Relaxed surfaces of CsLi3Si4O10 (C2/m)

Miller indices refer to the conventional cell with roughly a = 5.2 Å, b = 9.0 Å, c = 10.5 Å, beta = 100.4°. A slab's termination, or an adsorbate's site, needn't be the most stable one. Unless it was free, the lattice is the bulk crystal's, which may come from another functional.

A (001) slab (2 Cs, 6 Li, 20 O and 8 Si atoms), relaxed in r2SCAN+rVV10:
36
Lattice="5.2467 0 0 -0.1872 8.9768 0 0 0 26.8874" pbc="T T F"
Cs 3.795 6.734 8.518
O 2.508 4.502 10.089
O 1.163 6.732 10.147
O -0.16 8.974 10.095
O 3.876 2.242 10.175
O 5.096 4.54 10.165
O 2.5 8.908 10.169
Si 3.975 0.742 10.801
Si 3.798 3.743 10.798
Si 1.203 5.208 10.802
Si 1.137 8.254 10.805
O 4.037 0.704 12.379
O 3.746 3.807 12.375
O 1.282 5.198 12.373
O 1.074 8.284 12.377
Li 0.505 0.896 13.444
Li 3.46 2.176 13.436
Li 0.052 4.097 13.434
Li 3.035 5.384 13.444
Li 0.771 6.672 13.453
Li 2.609 8.592 13.452
O 2.22 1.088 14.509
O 4.995 2.484 14.51
O 4.787 5.571 14.514
O 2.323 6.962 14.513
Si 2.282 1.049 16.086
Si 4.932 2.515 16.082
Si 4.866 5.561 16.086
Si 2.272 7.025 16.09
O 3.57 1.861 16.719
O 4.907 4.037 16.741
O 0.973 6.229 16.722
O 2.193 8.526 16.712
O 0.983 1.794 16.792
O 3.562 6.267 16.798
Cs 2.274 4.035 18.369

A (150) slab (7 Cs, 21 Li, 70 O and 28 Si atoms), relaxed in r2SCAN+rVV10 with the first 46 atoms held:
126
Lattice="10.7068 0 0 2.4743 13.4417 0 0 0 28.3335" pbc="T T F"
Si 8.144 0.982 12.122
Si 2.563 0.033 12.465
O 9.02 2.326 12.47
O 10.32 9.024 12.489
O 6.585 13.178 12.495
Li 6.838 8.687 12.611
O 7.091 4.196 12.727
O 3.356 8.349 12.733
O 2.182 1.606 12.751
Si 8.639 3.899 12.756
Si 3.058 2.95 13.099
O 4.606 2.703 13.266
O 10.999 13.397 13.348
Li 5.353 0.889 13.35
Cs 11.697 6.309 13.47
Li 7.333 11.729 13.59
O 4.161 12.663 13.592
O 8.08 9.915 13.674
Si 9.628 9.668 13.841
O 9.33 4.269 14.208
O 5.596 8.423 14.214
Si 4.048 8.719 14.185
O 10.505 11.013 14.189
Li 5.848 3.932 14.33
O 8.575 12.882 14.446
O 2.366 3.594 14.452
O 3.666 10.292 14.471
Si 10.123 12.586 14.475
Si 4.543 11.637 14.818
O 6.09 11.39 14.986
O 10.01 8.642 15.067
Li 6.838 9.576 15.07
Cs 10.707 1.554 15.19
Li 6.343 6.974 15.309
O 3.171 7.908 15.312
O 7.091 5.16 15.394
Si 8.639 4.913 15.561
O 4.606 3.668 15.933
Si 3.058 3.964 15.904
O 9.515 6.258 15.908
O 10.815 12.956 15.927
Li 7.333 12.618 16.049
O 2.677 5.537 16.19
Si 9.133 7.831 16.195
O 7.586 8.127 16.165
O 3.851 12.281 16.171
Li 7.421 9.468 7.9
O 8.709 10.656 8.191
Li 7.966 12.631 8.276
Cs 1.436 6.714 8.391
O 6.004 8.859 8.783
O 11.053 11.885 8.836
O 6.695 0.473 9.014
O 9.955 5.018 9.039
O 4.404 11.152 8.997
Si 9.892 10.764 9.228
O 2.776 4.413 9.278
Li 6.387 4.752 9.442
O 6.589 12.791 9.479
Si 4.992 9.718 9.625
Si 10.239 13.037 9.735
Cs 0.596 2.609 9.831
O 10.515 9.401 9.863
Si 5.321 12.067 10.045
Li 6.912 7.683 10.13
O 7.636 5.909 10.162
O 3.764 8.835 10.24
Si 9.224 5.623 10.284
O 9.394 11.748 10.535
Li 5.331 0.369 10.611
Si 3.508 4.744 10.622
O 5.096 4.458 10.716
O 8.808 0.302 10.775
O 10.02 7.027 10.793
Li 7.666 10.767 10.841
O 5.739 10.63 10.871
O 3.227 6.364 11.032
Si 9.663 8.572 11.031
O 8.123 8.939 10.971
O 4.387 13.012 11.014
Si 4.08 7.682 11.392
Li 6.363 5.634 11.627
O 5.641 7.465 11.566
O 9.506 4.715 11.663
Cs 12.714 11.045 11.662
O 6.595 1.225 11.929
Li 5.829 3.074 11.86
O 2.724 4.013 11.921
Li 5.362 1.992 16.216
O 3.857 0.862 16.387
Si 3.407 6.905 16.537
O 8.93 3.841 16.765
Li 5.904 4.871 16.85
Cs 12.279 10.208 16.793
O 7.31 1.733 16.898
O 5.015 6.784 16.928
O 2.339 3.034 17.065
Si 7.592 0.188 17.191
O 8.613 12.829 17.479
Si 3.1 1.628 17.559
O 9.745 8.131 17.736
Si 4.384 12.547 17.677
Si 7.951 3.06 17.865
O 1.779 0.669 18.028
O 3.049 7.596 17.975
O 5.05 9.311 17.984
O 5.881 11.898 18.079
O 6.626 3.874 18.21
Si 4.711 7.736 18.34
O 9.65 10.576 18.463
O 10.677 12.992 18.596
Si 9.03 9.135 18.729
O 3.657 11.473 18.715
O 4.009 1.825 18.867
Si 5.108 10.64 18.938
Si 9.283 12.142 18.857
O 8.83 2.402 18.975
Li 5.285 3.117 19.123
Li 7.015 13.415 19.113
Cs 11.251 3.291 19.541
O 5.263 7.225 19.687
O 8.131 8.934 19.955
O 8.318 12.275 20.075
Li 6.301 8.475 20.441
O 5.705 10.342 20.355
Li 7.444 10.783 20.7

A (31-1) slab (7 Cs, 21 Li, 70 O and 28 Si atoms), relaxed in r2SCAN+rVV10 with the first 46 atoms held:
126
Lattice="11.4703 0 0 -5.5806 12.7872 0 0 0 28.9567" pbc="T T F"
Si 0.094 6.022 12.309
O 1.565 6.588 12.332
Li 0.461 11.789 12.309
O 8.931 0.555 12.719
Li 4.999 1.351 12.791
Cs 7.944 7.745 12.791
O 1.068 2.147 12.863
Li 3.957 3.701 13.274
O 2.853 8.901 13.251
Si 4.324 9.467 13.274
Si -2.36 11.555 13.445
O -0.947 12.253 13.495
O 7.102 4.679 13.566
O 4.378 11.088 13.582
O -0.746 6.236 13.703
O -3.602 12.614 13.688
O 1.723 11.449 13.774
Si 3.136 12.147 13.825
Si 2.032 1.448 13.996
O 3.503 2.014 14.019
Li 2.399 7.214 13.996
O 5.289 8.768 14.406
Cs 9.882 3.17 14.478
Li 1.357 9.564 14.478
O -2.575 10.36 14.55
O 4.791 4.327 14.938
Si 6.262 4.893 14.961
Li 0.315 11.913 14.961
Si -0.422 6.981 15.132
O 0.991 7.678 15.182
O 9.04 0.105 15.253
O 6.316 6.513 15.269
O 1.192 1.661 15.39
O -1.664 8.04 15.375
O 3.661 6.875 15.461
Si 5.073 7.573 15.512
Li 4.337 2.64 15.683
Si -1.61 9.66 15.683
O -0.139 10.226 15.706
O 7.227 4.193 16.093
Li 3.295 4.989 16.165
O -0.637 5.785 16.238
Cs 6.24 11.383 16.165
Si 8.2 0.318 16.648
Li 2.253 7.339 16.648
O 1.148 12.54 16.625
Li 0.641 8.155 7.513
Li 1.475 11.354 7.58
O 1.736 9.568 7.979
O -0.522 7.352 8.579
Li -1.192 12.549 8.623
O 0.659 12.652 8.562
Cs -1.475 4.22 9.328
O -2.507 11.6 9.396
O 4.669 4.863 9.528
Si 2.056 9.534 9.537
O 5.867 7.445 9.811
O 8.336 0.708 10.037
Si -0.559 7.985 10.017
O 3.409 8.675 9.961
Si 1.227 12.381 10.037
O 2.234 11.03 10.15
O 0.7 2.573 10.257
O -1.65 9.158 10.302
Si 5.503 5.879 10.351
O 0.914 8.701 10.381
Si -1.737 10.797 10.517
Li 4.118 3.468 10.616
O -0.202 11.385 10.649
Cs -5.229 12.506 10.712
Si 4.695 8.118 10.752
O 6.835 5.223 11.073
O -0.798 6.831 11.182
Li 2.845 5.64 11.39
O 6.525 0.558 11.499
Si 8.036 1.244 11.518
O 4.453 6.651 11.509
Si 1.186 3.228 11.603
O 2.66 3.874 11.702
O 8.002 2.868 11.796
O 5.141 9.233 11.842
Li 1.898 8.276 11.868
O 0.049 4.428 12.014
O -2.559 10.868 11.972
O 5.389 3.177 12.096
Si 6.771 3.945 12.131
Si 1.523 2.396 16.825
O 8.245 1.912 16.943
O 2.905 3.163 16.861
O 5.273 8.26 16.985
O -2.428 9.895 17.114
Li 0.816 10.852 17.089
O 0.293 3.472 17.161
O 5.634 2.467 17.255
Si 7.108 3.113 17.354
Si 0.258 5.096 17.439
O -1.739 12.477 17.447
O 1.77 5.782 17.458
Li 5.449 0.701 17.567
O 3.512 12.296 17.775
O 1.46 1.118 17.884
Cs 7.943 6.622 18.245
Si -1.981 11.01 18.205
Li 4.176 2.873 18.341
O 2.915 7.743 18.307
Si 4.45 8.331 18.44
Si 2.792 0.461 18.606
O 1.8 10.427 18.576
O 7.594 3.767 18.699
O 4.364 9.97 18.655
O 0.48 8.098 18.807
O -0.042 5.632 18.92
Si 1.486 6.747 18.92
Si 3.273 11.142 18.94
O -0.695 10.452 18.996
O -3.153 11.682 19.146
O 3.625 1.478 19.429
Si 0.657 9.594 19.419
Cs 9.769 2.121 19.628
O 5.22 7.528 19.561
Li 3.905 6.579 20.333
O 2.055 6.476 20.395
O 3.236 11.776 20.378
O 0.978 9.56 20.977
Li 1.238 7.774 21.377
Li 2.073 10.973 21.444

A (111) slab (3 Cs, 9 Li, 30 O and 12 Si atoms), relaxed in r2SCAN+rVV10:
54
Lattice="5.2467 0 0 1.7071 12.2412 0 0 0 26.5107" pbc="T T F"
O 4.951 6.576 8.369
O 6.088 9.133 8.404
Li 1.884 10.701 8.38
O 5.872 11.965 8.362
Li 4.795 10.572 8.546
O 4.079 2.441 8.819
Si 5.985 7.726 9.048
Cs 1.421 3.497 9.069
Si 4.139 0.972 9.356
O 2.295 7.155 9.423
Si 3.853 6.614 9.612
O 3.269 10.768 9.669
O 0.232 0.791 10.385
O 3.814 5.236 10.414
O 4.843 7.763 10.37
O 2.869 0.735 10.45
Li 3.205 9.199 10.567
Si 3.235 12.095 10.599
Si 3.883 4.92 12.038
O 3.19 11.666 12.205
O 5.243 4.067 12.31
Li 4.625 7.939 12.3
O 2.606 3.964 12.358
O 3.098 9.003 12.393
O 3.841 6.299 12.822
Si 3.132 10.382 13.191
Cs 3.982 1.151 13.255
Si 1.292 4.162 13.319
Li 2.212 7.272 13.255
O 5.83 8.244 13.688
O 1.326 5.541 14.118
Li 5.045 6.604 14.211
O 4.428 10.477 14.201
O 1.818 10.58 14.153
O 1.234 2.878 14.305
Si 5.788 9.624 14.473
Si 1.189 2.449 15.912
Li 1.219 5.345 15.944
O 2.485 1.512 16.126
O 5.094 1.567 16.06
O 4.827 6.781 16.141
O 5.857 9.308 16.097
O 1.155 3.776 16.842
Si 5.818 7.93 16.899
O 2.129 7.389 17.088
Si 3.824 1.33 17.155
Cs 3.003 11.047 17.442
Si 3.685 6.818 17.463
O 5.592 12.102 17.691
Li 4.876 3.972 17.965
O 3.799 2.578 18.149
Li 2.54 3.843 18.131
O 3.583 5.411 18.107
O 4.719 7.968 18.142

A (11-1) slab (3 Cs, 9 Li, 30 O and 12 Si atoms), relaxed in r2SCAN+rVV10:
54
Lattice="5.2467 0 0 1.5199 10.848 0 0 0 29.5468" pbc="T T F"
O 3.045 6.235 8.429
Si 3.066 7.759 8.529
O 4.415 8.604 8.53
O 1.799 8.698 8.76
Li 4.446 5.31 9.347
Si 5.661 8.247 9.588
O 3.836 2.377 10.013
O 5.716 6.721 9.965
Cs 1.212 0.875 10.287
Li 2.041 5.621 10.718
O 5.45 9.294 10.791
O 3.767 4.898 11.001
Si 3.809 3.3 11.285
Li 4.991 6.158 11.783
O 2.513 2.916 12.29
O 5.126 2.968 12.266
O 1.266 5.262 12.377
Si 5.36 9.178 12.449
Si 1.205 3.74 12.815
O 5.299 7.68 12.937
O 4.044 10.049 12.89
O 1.432 9.997 12.95
Li 1.581 6.733 13.579
Si 2.761 9.596 13.83
O 2.828 8.074 14.253
O 1.138 3.558 14.453
Cs 3.795 1.674 14.773
Li 4.555 7.098 14.773
O 2.724 10.637 15.094
O 1.035 6.121 15.294
Si 1.101 4.599 15.716
Li 2.281 7.462 15.967
O 2.43 4.198 16.596
O 3.81 6.515 16.609
O 5.065 4.146 16.657
Si 2.658 10.455 16.731
Si 3.75 5.017 17.098
O 2.596 8.933 17.169
O 2.463 0.379 17.281
O 5.076 0.432 17.257
Li 4.118 8.037 17.764
Si 3.78 0.047 18.262
O 5.342 9.297 18.546
O 3.66 4.901 18.756
Li 1.821 8.574 18.828
Cs 1.131 2.472 19.26
O 3.753 0.97 19.534
O 3.393 7.475 19.581
Si 3.448 5.949 19.959
Li 4.663 8.886 20.2
O 2.063 5.498 20.786
O 4.695 5.591 21.017
Si 6.043 6.436 21.018
O 6.065 7.96 21.118
